Relaxed surfaces of SrTa2O6 (P4/m)

Miller indices refer to the conventional cell with roughly a = 12.4 Å, c = 3.9 Å. A slab's termination, or an adsorbate's site, needn't be the most stable one. Unless it was free, the lattice is the bulk crystal's, which may come from another functional.

A (100) slab (30 O, 5 Sr and 10 Ta atoms), relaxed in r2SCAN with the first 17 atoms held:
45
Lattice="3.9165 0 0 0 12.4595 0 0 0 27.1194" pbc="T T F"
Ta 1.958 11.45 11.391
O 0 11.406 11.501
Sr 0 8.202 11.74
O 1.958 6.321 12.057
O 1.958 0.771 12.323
O 0 2.52 12.968
Ta 1.958 2.63 13.012
O 1.958 10.762 13.25
O 1.958 8.206 13.935
Sr 0 0 14.021
O 0 6.23 14.021
Ta 1.958 6.23 14.021
O 1.958 4.253 14.107
O 1.958 1.698 14.792
Ta 1.958 9.83 15.03
O 0 9.94 15.074
O 1.958 11.688 15.719
O 1.958 1.38 7.313
O 0 11.949 7.371
O 1.958 9.979 7.479
Ta 1.958 12.016 7.684
Sr 0 2.714 8.161
O 1.958 4.075 8.72
Ta 1.958 8.841 8.976
O 1.958 6.997 9.117
O 0 8.92 9.23
O 1.958 12.089 9.546
Ta 1.958 5.208 10.2
O 0 5.447 10.28
O 1.958 9.518 10.835
O 1.958 3.642 11.4
Sr 0 3.845 15.614
O 1.958 6.11 16.075
O 0 1.183 16.673
O 1.958 8.884 16.703
Ta 1.958 0.804 16.784
O 1.958 2.968 17.484
Ta 1.958 7.199 17.784
O 0 7.097 17.872
Sr 0 9.873 18.316
O 1.958 12.273 18.309
O 1.958 5.353 18.905
O 1.958 8.53 19.135
Ta 1.958 3.609 19.174
O 0 3.323 19.66

A (100) slab (60 O, 10 Sr and 20 Ta atoms), relaxed in r2SCAN with the first 30 atoms held:
90
Lattice="3.9165 0 0 0 24.919 0 0 0 27.8595" pbc="T T F"
O 1.958 6.321 11.966
O 1.958 18.78 11.966
O 1.958 0.771 12.232
O 1.958 13.231 12.232
O 0 2.52 12.877
Ta 1.958 2.63 12.92
O 0 14.979 12.877
Ta 1.958 15.089 12.92
O 1.958 10.762 13.158
O 1.958 23.221 13.158
O 1.958 8.206 13.844
O 1.958 20.666 13.844
Sr 0 0 13.93
O 0 6.23 13.93
Ta 1.958 6.23 13.93
Sr 0 12.46 13.93
O 0 18.689 13.93
Ta 1.958 18.689 13.93
O 1.958 4.253 14.016
O 1.958 16.713 14.016
O 1.958 1.698 14.701
O 1.958 14.157 14.701
Ta 1.958 9.83 14.939
Ta 1.958 22.289 14.939
O 0 9.94 14.983
O 0 22.399 14.983
O 1.958 11.688 15.628
O 1.958 24.148 15.628
O 1.958 6.139 15.894
O 1.958 18.598 15.894
O 0 24.898 7.292
Ta 1.958 0.043 7.858
O 0 9.107 8.566
O 0 21.625 8.632
O 1.958 16.512 8.718
O 1.958 4.289 8.762
O 1.958 1.435 8.882
O 1.958 11.081 8.91
Ta 1.958 9.166 8.99
O 1.958 7.217 9.121
Ta 1.958 21.431 9.088
O 1.958 19.644 9.234
O 1.958 23.676 9.169
Sr 0 14.771 9.595
Sr 0 3.107 9.685
O 1.958 13.415 9.757
Ta 1.958 5.609 10.088
Ta 1.958 17.657 10.105
O 0 17.974 10.207
O 0 5.445 10.287
Ta 1.958 11.8 10.726
O 1.958 9.424 10.816
O 1.958 21.783 10.89
O 0 11.614 11.069
O 1.958 3.516 11.243
O 0 23.953 11.229
O 1.958 16.075 11.268
Ta 1.958 23.97 11.46
Sr 0 20.294 11.9
Sr 0 8.612 12.23
Sr 0 3.848 15.629
Sr 0 17.084 15.96
Ta 1.958 13.408 16.399
O 1.958 8.944 16.617
O 0 13.425 16.631
O 1.958 21.303 16.591
O 0 0.845 16.79
O 1.958 3.035 17.043
O 1.958 15.595 16.97
Ta 1.958 0.659 17.134
O 0 7.014 17.572
O 0 19.405 17.652
Ta 1.958 6.851 17.771
Ta 1.958 19.721 17.754
O 1.958 23.964 18.103
Sr 0 9.353 18.174
Sr 0 22.608 18.265
O 1.958 17.734 18.625
O 1.958 5.242 18.739
O 1.958 13.703 18.69
Ta 1.958 15.948 18.771
O 1.958 1.378 18.949
Ta 1.958 3.293 18.869
O 1.958 11.024 18.978
O 1.958 8.17 19.097
O 1.958 20.866 19.142
O 0 15.753 19.227
O 0 3.353 19.293
Ta 1.958 12.417 20.002
O 0 12.48 20.568

A (110) slab (60 O, 10 Sr and 20 Ta atoms), relaxed in r2SCAN with the first 45 atoms held:
90
Lattice="3.9165 0 0 0 17.6204 0 0 0 32.6427" pbc="T T F"
O 0 4.405 12.105
Ta 1.958 4.405 12.105
O 1.958 9.188 12.114
O 0 13.215 12.105
Ta 1.958 13.215 12.105
O 1.958 17.243 12.096
Sr 0 1.398 12.323
O 1.958 2.952 13.429
O 1.958 5.864 13.442
O 1.958 11.878 13.564
O 1.958 14.54 13.558
Ta 1.958 9.956 13.937
O 0 16.522 13.857
O 0 9.847 13.984
Ta 1.958 16.481 14.032
O 1.958 0.692 14.642
O 1.958 8.155 14.764
Sr 0 13.434 15.113
Ta 1.958 2.478 15.371
O 0 2.653 15.412
Ta 1.958 6.237 15.365
O 0 6.284 15.473
O 1.958 15.753 15.818
O 1.958 10.556 15.855
O 1.958 4.414 16.133
Sr 0 8.81 16.51
O 1.958 13.207 16.888
O 1.958 1.868 17.203
O 1.958 7.064 17.165
O 0 11.337 17.547
O 0 14.968 17.609
Ta 1.958 15.143 17.649
Ta 1.958 11.383 17.656
Sr 0 4.187 17.908
O 1.958 9.465 18.256
O 1.958 16.928 18.378
Ta 1.958 1.139 18.988
O 0 7.773 19.037
Ta 1.958 7.665 19.083
O 0 1.098 19.163
O 1.958 3.081 19.462
O 1.958 5.742 19.457
O 1.958 11.757 19.578
O 1.958 14.668 19.591
Sr 0 16.223 20.697
Sr 0 17.422 7.862
O 1.958 4.463 8.177
O 1.958 16.01 8.34
O 0 2.439 8.364
O 1.958 11.011 8.505
O 0 6.314 8.642
Ta 1.958 2.677 8.849
Ta 1.958 6.284 8.955
O 1.958 0.774 9.099
O 1.958 8.179 9.084
Sr 0 12.413 9.37
Ta 1.958 9.892 9.977
O 0 9.921 10.209
Ta 1.958 16.384 10.227
O 0 16.752 10.206
O 1.958 14.55 10.593
O 1.958 2.966 10.673
O 1.958 5.934 10.765
O 1.958 11.788 10.823
Sr 0 7.558 12.587
Ta 1.958 13.162 20.841
O 1.958 0.278 20.872
O 0 4.487 20.926
O 1.958 8.305 20.866
O 0 13.292 20.949
Ta 1.958 4.416 20.969
Sr 0 9.51 21.66
O 1.958 2.864 22.061
O 1.958 11.69 22.23
O 1.958 14.67 22.238
O 1.958 5.486 22.621
O 0 0.96 22.746
Ta 1.958 1.005 22.959
O 0 7.488 23.079
Ta 1.958 7.275 23.495
O 1.958 9.355 23.599
Sr 0 3.648 23.697
O 1.958 16.868 23.824
Ta 1.958 11.268 24.037
Ta 1.958 14.966 24.061
O 0 11.12 24.331
O 1.958 2.155 24.408
O 0 15.019 24.411
O 1.958 13.085 24.684
O 1.958 6.679 25.121

A (111) slab (90 O, 15 Sr and 30 Ta atoms), relaxed in r2SCAN with the first 51 atoms held:
135
Lattice="13.0606 0 0 1.1744 13.0076 0 0 0 26.1364" pbc="T T F"
O 8.078 1.403 11.125
Sr 7.825 9.043 11.19
O 11.886 4.894 11.279
O 5.943 11.398 11.279
Sr 2.887 0.745 11.368
O 2.633 8.385 11.432
O 10.563 0.083 11.545
O 7.083 3.942 11.56
Ta 4.453 7.425 11.741
Ta 1.921 10.205 11.744
O 2.238 3.533 11.991
O 6.149 6.556 12.038
O 10.881 8.539 12.042
O 14.093 11.99 11.988
Ta 12.262 0.822 12.324
Ta 7.796 5.581 12.285
O 11.217 2.471 12.476
O 9.425 4.439 12.478
Sr 1.002 6.587 12.501
O 5.443 8.972 12.53
O 3.47 11.114 12.525
O 5.817 1.722 12.622
O 9.482 12.087 12.647
O 0.949 1.379 13.065
Ta 11.299 4.357 13.068
O 8.588 7.336 13.072
Ta 5.356 10.861 13.068
Sr 11.886 10.861 13.068
O 3.72 6.993 13.514
O 1.229 9.635 13.489
Sr 8.536 2.128 13.636
O 7.242 10.609 13.611
O 5.269 12.75 13.606
O 13.172 4.276 13.658
O 11.381 6.243 13.661
Ta 10.336 7.893 13.812
Ta 1.742 3.134 13.851
O 11.716 0.176 14.094
O 3.388 2.158 14.099
O 7.299 5.182 14.146
O 9.679 9.732 14.148
Ta 5.084 1.29 14.395
Ta 8.79 11.518 14.392
O 2.454 4.773 14.576
O 12.035 8.632 14.591
O 6.904 0.33 14.704
Sr 6.65 7.97 14.769
O 10.712 3.821 14.858
O 4.769 10.325 14.858
Sr 2.887 12.68 14.946
O 1.459 7.312 15.011
O 2.091 11.434 7.257
O 4.371 9.33 7.441
O 12.943 1.026 7.697
O 7.404 7.528 7.847
O 6.798 12.82 7.752
Sr 4.636 2.113 8.038
O 8.573 4.908 8.123
Ta 3.469 10.93 8.233
Ta 5.903 8.571 8.324
O 3.688 4.502 8.39
O 10.857 6.094 8.548
O 12.457 9.408 8.556
Ta 8.938 6.547 8.741
O 12.026 3.568 8.853
O 6.663 10.073 8.945
Sr 12.959 11.927 8.885
O 4.466 12.317 8.928
Ta 0.274 2.183 8.97
O 6.786 2.579 9.026
O 9.639 0.303 9.072
Sr 9.19 2.735 9.082
Sr 1.441 8.143 9.142
O 2.138 2.483 9.24
O 9.767 8.389 9.4
Ta 6.654 12.151 9.423
O 1.144 5.255 9.478
Ta 12.302 5.437 9.599
O 2.552 10.371 9.74
O 5.203 7.942 9.872
Ta 3.01 4.287 10.037
O 8.413 11.848 9.998
Ta 11.441 9.032 10.085
O 5.099 0.833 10.2
O 12.598 7.254 10.232
O 12.964 1.134 10.442
O 10.905 10.822 10.438
O 8.346 6.381 10.488
O 4.52 3.251 10.564
Ta 10.078 12.691 10.672
Ta 6.281 2.396 10.82
O 3.486 5.974 10.886
O 13.31 9.675 10.971
O 5.865 2.819 15.181
Ta 3.274 6.282 15.321
Ta 13.673 9.031 15.449
O 10.325 11.863 15.462
O 1.313 2.307 15.634
O 5.021 5.554 15.595
O 12.996 10.914 15.623
O 9.646 7.553 15.661
O 10.125 1.346 15.93
O 8.348 3.546 16.002
Ta 6.639 4.37 15.956
O 4.515 7.958 16.15
Ta 12.477 12.74 16.11
O 4.253 0.833 16.258
O 7.671 11.081 16.257
O 2.368 9.75 16.361
Ta 4.179 9.732 16.509
O 12.985 0.323 16.727
Ta 10.193 3.175 16.761
Sr 13.326 5.887 16.896
O 7.351 6.34 16.857
O 12.949 8.385 17.038
O 2.765 6.218 17.114
Ta 9.22 6.563 17.166
Sr 10.837 9.831 17.179
O 4.024 11.708 17.221
O 10.45 5.144 17.34
Sr 8.413 0.486 17.441
Ta 0.738 2.277 17.393
O 12.005 2.805 17.404
O 6.039 4.152 17.676
O 11.629 12.209 17.681
Ta 3.631 0.23 17.829
O 1.274 3.887 17.948
O 5.667 9.598 17.929
Sr 5.014 6.203 18.043
Ta 7.113 10.873 17.978
O 9.323 2.514 18.215
O 2.189 1.237 18.427
O 9.572 7.805 18.385
O 6.382 12.541 18.694
O 8.659 10.605 18.796

A (101) slab (90 O, 15 Sr and 30 Ta atoms), relaxed in r2SCAN with the first 53 atoms held:
135
Lattice="12.4595 0 0 0 13.0606 0 0 0 27.1313" pbc="T T F"
Ta 2.63 0.799 11.409
O 3.577 7.243 11.436
O 0.771 0.142 11.616
Sr 10.178 6.41 11.698
O 6.321 12.949 11.696
O 7.329 5.762 11.902
Ta 11.45 12.314 11.895
O 3.376 12.111 11.959
O 9.618 11.602 12.119
O 1.053 4.753 12.219
Ta 5.283 11.319 12.208
Sr 4.257 4.525 12.291
O 7.061 10.606 12.432
O 0.086 10.765 12.382
O 9.94 3.354 12.659
O 4.419 9.672 12.726
Ta 8.787 9.782 12.691
O 1.964 8.966 12.947
Sr 0 2.349 12.975
O 6.23 2.349 12.975
O 10.496 8.792 13.002
Ta 0 8.879 12.975
O 8.04 8.086 13.224
O 2.52 1.344 13.291
Ta 3.672 7.976 13.259
O 5.398 7.152 13.518
O 12.374 6.993 13.568
Sr 8.202 0.173 13.659
Ta 7.176 6.439 13.742
O 11.406 13.006 13.73
O 2.842 6.157 13.831
O 9.084 5.647 13.991
O 5.131 11.997 14.048
Ta 1.009 5.445 14.054
O 11.688 4.556 14.334
O 6.139 4.81 14.254
Sr 2.281 11.348 14.251
Ta 9.83 3.899 14.54
O 8.882 10.515 14.513
O 1.698 3.672 14.612
Ta 6.23 2.936 14.843
O 4.253 3.018 14.817
O 0 9.466 14.843
O 8.206 2.854 14.869
Ta 2.63 1.973 15.146
O 10.762 2.2 15.074
O 3.577 8.418 15.173
O 6.321 1.063 15.432
O 0.771 1.316 15.352
Sr 10.178 7.585 15.434
Ta 11.45 0.428 15.631
O 7.329 6.936 15.638
O 3.376 0.225 15.695
O 11.977 12.214 7.277
O 3.823 5.47 7.788
O 9.719 10.165 8.01
Ta 11.486 10.848 8.301
O 7.213 9.392 8.41
O 0.381 9.547 8.483
O 1.244 3.343 8.612
O 4.37 8.436 8.617
Ta 5.454 9.837 8.6
O 10.723 7.783 8.736
Sr 3.628 2.783 8.796
O 2.015 7.495 9.014
Ta 8.982 8.531 8.988
Sr 0.023 1.145 9.07
O 9.882 1.806 9.062
O 8.163 6.846 9.181
O 6.391 1.052 9.299
Ta 3.695 6.401 9.287
Ta 0.159 7.638 9.304
O 2.509 0.595 9.522
O 5.573 6.229 9.749
Sr 8.578 12.937 9.726
O 12.397 5.85 9.769
O 11.329 11.753 9.906
O 8.956 4.422 10.148
Ta 7.197 5.289 10.147
O 5.047 10.7 10.137
O 2.923 4.884 10.188
O 6.208 3.694 10.288
Ta 0.969 4.136 10.273
O 11.667 3.37 10.547
Ta 9.815 2.717 10.684
O 9.051 9.073 10.706
Sr 2.523 9.699 10.674
Ta 6.212 1.714 11.02
O 0.077 8.326 10.99
O 4.269 1.956 11.104
O 1.697 2.568 11.085
O 8.209 1.739 11.245
O 10.75 0.956 11.318
O 9.65 12.769 15.89
O 0.926 5.825 16.061
Sr 4.882 6.027 16.121
O 0.191 11.897 16.064
Ta 5.3 12.57 16.143
O 4.379 10.771 16.342
O 7.034 11.76 16.277
O 10.016 4.769 16.362
Ta 8.763 10.99 16.527
O 10.503 9.882 16.626
O 6.155 3.759 16.685
Sr 12.361 3.302 16.874
Ta 3.683 9.127 16.883
O 8.012 9.268 16.948
Ta 12.432 10.158 16.937
O 2.622 2.523 17.112
O 1.997 10.118 17.139
O 11.623 1.013 17.417
O 12.445 8.127 17.351
O 5.308 8.346 17.449
Ta 0.969 6.585 17.725
O 2.642 7.491 17.72
O 9.191 6.973 17.802
Ta 7.276 7.684 17.85
O 4.783 13.025 17.814
Sr 2.256 12.97 17.929
O 6.316 5.989 18.111
Ta 9.967 5.097 18.219
Sr 9.317 1.023 18.262
O 9.062 11.548 18.279
O 10.469 3.349 18.55
Ta 6.578 3.968 18.497
O 1.845 4.849 18.596
O 11.745 5.84 18.551
O 12.103 10.604 18.654
O 7.33 2.347 18.755
Ta 2.958 3.341 18.775
Sr 9.886 9.354 19.03
O 8.289 4.766 19.113
O 4.765 3.769 19.221
O 7.597 8.358 19.47
O 2.277 2.029 19.753
